Relaxed structures: P2/c MgWO4(010) on F-43m CdTe(110)

4 cells of MgWO4(010) on 3 of CdTe(110), with [100] along [1-10]; the film is strained by −0.1% and −1.1% in the plane and +0.7% along its normal. The learned potential PET-MAD placed the film on the substrate, for up to three pairs of terminations. DFT then relaxed up to 6 Å on each side of the interface, with the rest of the substrate held and the rest of the film rigid, and the same atoms of each slab alone.

The interface (30 Cd, 32 Mg, 128 O, 30 Te and 32 W atoms), relaxed in r2SCAN+rVV10:
252
Lattice="4.6152 0 0 0 19.5807 0 0 0 60.48" pbc="T T F"
Te 4.613 5.041 7.701
Te 4.613 11.568 7.701
Te 4.613 18.095 7.701
Cd 2.304 3.733 8.507
Cd 2.304 10.26 8.507
Cd 2.304 16.787 8.507
Cd 4.614 6.459 10.121
Cd 4.614 12.986 10.121
Cd 4.614 19.512 10.121
Te 2.305 1.579 10.249
Te 2.305 8.105 10.249
Te 2.305 14.632 10.249
Cd 2.308 3.264 12.512
Te 0 4.895 12.512
Cd 2.308 9.79 12.512
Te 0 11.422 12.512
Cd 2.308 16.317 12.512
Te 0 17.949 12.512
Cd 0 0 14.819
Te 2.308 1.632 14.819
Cd 0 6.527 14.819
Te 2.308 8.159 14.819
Cd 0 13.054 14.819
Te 2.308 14.686 14.819
Cd 2.308 3.264 17.127
Te 0 4.895 17.127
Cd 2.308 9.79 17.127
Te 0 11.422 17.127
Cd 2.308 16.317 17.127
Te 0 17.949 17.127
Cd 0 0 19.434
Te 2.308 1.632 19.434
Cd 0 6.527 19.434
Te 2.308 8.159 19.434
Cd 0 13.054 19.434
Te 2.308 14.686 19.434
Cd 2.308 3.264 21.742
Te 0 4.895 21.742
Cd 2.308 9.79 21.742
Te 0 11.422 21.742
Cd 2.308 16.317 21.742
Te 0 17.949 21.742
Cd 0 0 24.05
Te 2.308 1.632 24.05
Cd 0 6.527 24.05
Te 2.308 8.159 24.05
Cd 0 13.054 24.05
Te 2.308 14.686 24.05
Cd 2.359 3.289 26.326
Te 0.048 4.884 26.345
Te 4.61 11.312 26.309
Cd 2.207 16.377 26.32
Cd 2.311 9.674 26.446
Te 4.533 18.032 26.4
Cd 4.431 13.542 27.94
Cd 0.112 0.561 28.227
Cd 0.086 6.555 28.615
Te 2.132 14.865 28.642
Te 2.379 8.065 28.748
Te 2.414 1.954 28.781
O 0.558 6.341 31.19
O 0.564 1.405 31.341
O 2.953 4.651 31.317
O 0.661 11.327 31.328
O 2.982 19.242 31.348
O 3.014 9.653 31.426
O 3.073 14.368 31.45
O 0.635 16.16 31.375
Mg 1.8 3.003 31.718
Mg 1.842 7.978 31.695
Mg 1.861 12.829 31.897
Mg 1.817 17.694 31.903
W 4.069 0.564 32.439
W 4.102 5.494 32.371
W 4.211 10.435 32.449
W 4.179 15.28 32.492
O 0.512 3.967 32.841
O 3.049 2.085 32.906
O 3.099 7.024 32.861
O 0.582 8.88 32.883
O 3.165 11.935 32.992
O 0.617 13.803 33.002
O 3.112 16.769 32.984
O 0.521 18.663 32.955
O 0.536 6.397 34.037
O 0.501 1.516 34.099
O 3.106 4.581 34.076
O 3.167 9.476 34.133
O 0.59 11.313 34.139
O 3.09 19.247 34.137
O 3.163 14.363 34.184
O 0.559 16.222 34.155
W 4.12 3.055 34.539
W 4.152 7.936 34.538
W 4.158 12.83 34.621
W 4.133 17.735 34.606
Mg 1.81 0.615 35.397
Mg 1.821 5.499 35.368
Mg 1.856 10.372 35.408
Mg 1.841 15.277 35.423
O 0.695 3.792 35.647
O 2.943 2.32 35.668
O 2.974 7.183 35.651
O 0.732 8.649 35.661
O 2.983 12.077 35.729
O 0.74 13.569 35.727
O 2.955 16.989 35.719
O 0.703 18.486 35.709
O 0.724 1.318 37.071
O 2.952 4.766 37.067
O 0.724 6.214 37.071
O 2.952 9.662 37.067
O 0.724 11.109 37.071
O 2.952 14.557 37.067
O 0.724 16.004 37.071
O 2.952 19.452 37.067
Mg 1.838 3.043 37.35
Mg 1.838 7.938 37.35
Mg 1.838 12.833 37.35
Mg 1.838 17.728 37.35
W 4.144 0.595 38.19
W 4.144 5.49 38.19
W 4.144 10.385 38.19
W 4.144 15.28 38.19
O 3.127 2.129 38.632
O 0.548 3.956 38.63
O 3.127 7.024 38.632
O 0.548 8.851 38.63
O 3.127 11.919 38.632
O 0.548 13.746 38.63
O 3.127 16.814 38.632
O 0.548 18.642 38.63
O 0.546 1.508 39.832
O 3.126 4.576 39.829
O 0.546 6.403 39.832
O 3.126 9.471 39.829
O 0.546 11.298 39.832
O 3.126 14.367 39.829
O 0.546 16.194 39.832
O 3.126 19.262 39.829
W 4.145 3.043 40.271
W 4.145 7.938 40.271
W 4.145 12.833 40.271
W 4.145 17.728 40.271
Mg 1.837 0.595 41.111
Mg 1.837 5.49 41.111
Mg 1.837 10.385 41.111
Mg 1.837 15.28 41.111
O 2.949 2.321 41.392
O 0.724 3.766 41.392
O 2.949 7.216 41.392
O 0.724 8.662 41.392
O 2.949 12.111 41.392
O 0.724 13.557 41.392
O 2.949 17.006 41.392
O 0.724 18.452 41.392
O 0.724 1.318 42.764
O 2.952 4.766 42.76
O 0.724 6.214 42.764
O 2.952 9.662 42.76
O 0.724 11.109 42.764
O 2.952 14.557 42.76
O 0.724 16.004 42.764
O 2.952 19.452 42.76
Mg 1.838 3.043 43.044
Mg 1.838 7.938 43.044
Mg 1.838 12.833 43.044
Mg 1.838 17.728 43.044
W 4.144 0.595 43.883
W 4.144 5.49 43.883
W 4.144 10.385 43.883
W 4.144 15.28 43.883
O 3.127 2.129 44.325
O 0.548 3.956 44.322
O 3.127 7.024 44.325
O 0.548 8.851 44.322
O 3.127 11.919 44.325
O 0.548 13.746 44.322
O 3.127 16.814 44.325
O 0.548 18.642 44.322
O 0.546 1.508 45.525
O 3.126 4.576 45.522
O 0.546 6.403 45.525
O 3.126 9.471 45.522
O 0.546 11.298 45.525
O 3.126 14.367 45.522
O 0.546 16.194 45.525
O 3.126 19.262 45.522
W 4.145 3.043 45.964
W 4.145 7.938 45.964
W 4.145 12.833 45.964
W 4.145 17.728 45.964
Mg 1.837 0.595 46.804
Mg 1.837 5.49 46.804
Mg 1.837 10.385 46.804
Mg 1.837 15.28 46.804
O 2.949 2.321 47.085
O 0.724 3.766 47.085
O 2.949 7.216 47.085
O 0.724 8.662 47.085
O 2.949 12.111 47.085
O 0.724 13.557 47.085
O 2.949 17.006 47.085
O 0.724 18.452 47.085
O 0.715 1.34 48.447
O 2.96 4.745 48.446
O 0.715 6.236 48.447
O 2.96 9.64 48.446
O 0.715 11.131 48.447
O 2.96 14.536 48.446
O 0.715 16.026 48.447
O 2.96 19.431 48.446
Mg 1.837 3.043 48.754
Mg 1.837 7.938 48.754
Mg 1.837 12.833 48.754
Mg 1.837 17.729 48.754
W 4.145 0.595 49.556
W 4.145 5.49 49.556
W 4.145 10.385 49.556
W 4.145 15.28 49.556
O 3.124 2.11 50.031
O 0.549 3.978 50.027
O 3.124 7.005 50.031
O 0.549 8.873 50.027
O 3.124 11.9 50.031
O 0.549 13.768 50.027
O 3.124 16.795 50.031
O 0.549 18.663 50.027
O 0.551 1.544 51.211
O 3.113 4.538 51.205
O 0.551 6.439 51.211
O 3.113 9.433 51.205
O 0.551 11.334 51.211
O 3.113 14.329 51.205
O 0.551 16.23 51.211
O 3.113 19.224 51.205
W 4.135 3.039 51.733
W 4.135 7.934 51.733
W 4.135 12.829 51.733
W 4.135 17.724 51.733
Mg 1.832 0.59 52.275
Mg 1.832 5.485 52.275
Mg 1.832 10.381 52.275
Mg 1.832 15.276 52.275
O 3.023 2.153 52.803
O 0.632 3.928 52.8
O 3.023 7.048 52.803
O 0.632 8.823 52.8
O 3.023 11.944 52.803
O 0.632 13.718 52.8
O 3.023 16.839 52.803
O 0.632 18.613 52.8

The strained slab of P2/c MgWO4(010) alone (32 Mg, 128 O and 32 W atoms), relaxed in r2SCAN+rVV10:
192
Lattice="4.6152 0 0 0 19.5807 0 0 0 34.56" pbc="T T F"
O 0.644 1.472 6.551
O 3.032 4.615 6.551
O 0.644 6.367 6.551
O 3.032 9.51 6.551
O 0.644 11.262 6.551
O 3.032 14.405 6.551
O 0.644 16.157 6.551
O 3.032 19.301 6.551
Mg 1.838 3.044 7.058
Mg 1.838 7.939 7.058
Mg 1.838 12.834 7.058
Mg 1.838 17.729 7.058
W 4.146 0.596 7.626
W 4.146 5.491 7.626
W 4.146 10.386 7.626
W 4.146 15.281 7.627
O 3.115 2.098 8.141
O 0.561 3.989 8.141
O 3.115 6.993 8.141
O 0.561 8.884 8.141
O 3.115 11.888 8.141
O 0.561 13.779 8.141
O 3.115 16.783 8.141
O 0.561 18.674 8.141
O 0.548 1.519 9.322
O 3.128 4.564 9.322
O 0.548 6.415 9.322
O 3.128 9.46 9.322
O 0.548 11.31 9.322
O 3.128 14.355 9.322
O 0.548 16.205 9.322
O 3.128 19.25 9.322
W 4.145 3.042 9.786
W 4.145 7.937 9.786
W 4.145 12.832 9.786
W 4.145 17.728 9.786
Mg 1.838 0.594 10.601
Mg 1.838 5.489 10.601
Mg 1.838 10.384 10.601
Mg 1.838 15.28 10.601
O 2.962 2.299 10.898
O 0.715 3.784 10.898
O 2.962 7.194 10.898
O 0.715 8.679 10.898
O 2.962 12.09 10.898
O 0.715 13.574 10.898
O 2.962 16.985 10.898
O 0.715 18.469 10.898
O 0.725 1.317 12.273
O 2.952 4.765 12.269
O 0.725 6.212 12.273
O 2.952 9.66 12.269
O 0.725 11.107 12.273
O 2.952 14.555 12.269
O 0.725 16.003 12.273
O 2.952 19.451 12.269
Mg 1.838 3.041 12.553
Mg 1.838 7.937 12.553
Mg 1.838 12.832 12.553
Mg 1.838 17.727 12.553
W 4.144 0.593 13.392
W 4.144 5.489 13.392
W 4.144 10.384 13.392
W 4.144 15.279 13.392
O 3.128 2.128 13.834
O 0.548 3.955 13.832
O 3.128 7.023 13.834
O 0.548 8.85 13.832
O 3.128 11.918 13.834
O 0.548 13.745 13.832
O 3.128 16.813 13.834
O 0.548 18.64 13.832
O 0.547 1.507 15.035
O 3.126 4.575 15.031
O 0.547 6.402 15.035
O 3.126 9.47 15.031
O 0.547 11.297 15.035
O 3.126 14.365 15.031
O 0.547 16.192 15.035
O 3.126 19.261 15.031
W 4.145 3.041 15.474
W 4.145 7.937 15.474
W 4.145 12.832 15.474
W 4.145 17.727 15.474
Mg 1.838 0.594 16.314
Mg 1.838 5.489 16.314
Mg 1.838 10.384 16.314
Mg 1.838 15.279 16.314
O 2.95 2.32 16.594
O 0.724 3.765 16.594
O 2.95 7.215 16.594
O 0.724 8.66 16.594
O 2.95 12.11 16.594
O 0.724 13.555 16.594
O 2.95 17.005 16.594
O 0.724 18.451 16.594
O 0.725 1.317 17.966
O 2.952 4.765 17.962
O 0.725 6.212 17.966
O 2.952 9.66 17.962
O 0.725 11.107 17.966
O 2.952 14.555 17.962
O 0.725 16.003 17.966
O 2.952 19.451 17.962
Mg 1.838 3.041 18.246
Mg 1.838 7.937 18.246
Mg 1.838 12.832 18.246
Mg 1.838 17.727 18.246
W 4.144 0.593 19.085
W 4.144 5.489 19.085
W 4.144 10.384 19.085
W 4.144 15.279 19.085
O 3.128 2.128 19.527
O 0.548 3.955 19.525
O 3.128 7.023 19.527
O 0.548 8.85 19.525
O 3.128 11.918 19.527
O 0.548 13.745 19.525
O 3.128 16.813 19.527
O 0.548 18.64 19.525
O 0.547 1.507 20.728
O 3.126 4.575 20.724
O 0.547 6.402 20.728
O 3.126 9.47 20.724
O 0.547 11.297 20.728
O 3.126 14.365 20.724
O 0.547 16.192 20.728
O 3.126 19.261 20.724
W 4.145 3.041 21.167
W 4.145 7.937 21.167
W 4.145 12.832 21.167
W 4.145 17.727 21.167
Mg 1.838 0.594 22.007
Mg 1.838 5.489 22.007
Mg 1.838 10.384 22.007
Mg 1.838 15.279 22.007
O 2.95 2.32 22.287
O 0.724 3.765 22.287
O 2.95 7.215 22.287
O 0.724 8.66 22.287
O 2.95 12.11 22.287
O 0.724 13.555 22.287
O 2.95 17.005 22.287
O 0.724 18.451 22.287
O 0.715 1.339 23.65
O 2.96 4.744 23.648
O 0.715 6.234 23.65
O 2.96 9.639 23.648
O 0.715 11.129 23.65
O 2.96 14.534 23.648
O 0.715 16.024 23.65
O 2.96 19.429 23.648
Mg 1.838 3.042 23.956
Mg 1.838 7.937 23.956
Mg 1.838 12.832 23.956
Mg 1.838 17.727 23.956
W 4.145 0.593 24.758
W 4.145 5.488 24.758
W 4.145 10.384 24.758
W 4.145 15.279 24.758
O 3.124 2.108 25.234
O 0.55 3.976 25.229
O 3.124 7.004 25.234
O 0.55 8.871 25.229
O 3.124 11.899 25.234
O 0.55 13.767 25.229
O 3.124 16.794 25.234
O 0.55 18.662 25.229
O 0.551 1.543 26.413
O 3.114 4.537 26.408
O 0.551 6.438 26.413
O 3.114 9.432 26.408
O 0.551 11.333 26.413
O 3.114 14.327 26.408
O 0.551 16.228 26.413
O 3.114 19.222 26.408
W 4.135 3.037 26.935
W 4.135 7.933 26.935
W 4.135 12.828 26.935
W 4.135 17.723 26.935
Mg 1.832 0.589 27.477
Mg 1.832 5.484 27.477
Mg 1.832 10.379 27.477
Mg 1.832 15.274 27.477
O 3.024 2.152 28.005
O 0.633 3.927 28.002
O 3.024 7.047 28.005
O 0.633 8.822 28.002
O 3.024 11.942 28.005
O 0.633 13.717 28.002
O 3.024 16.838 28.005
O 0.633 18.612 28.002
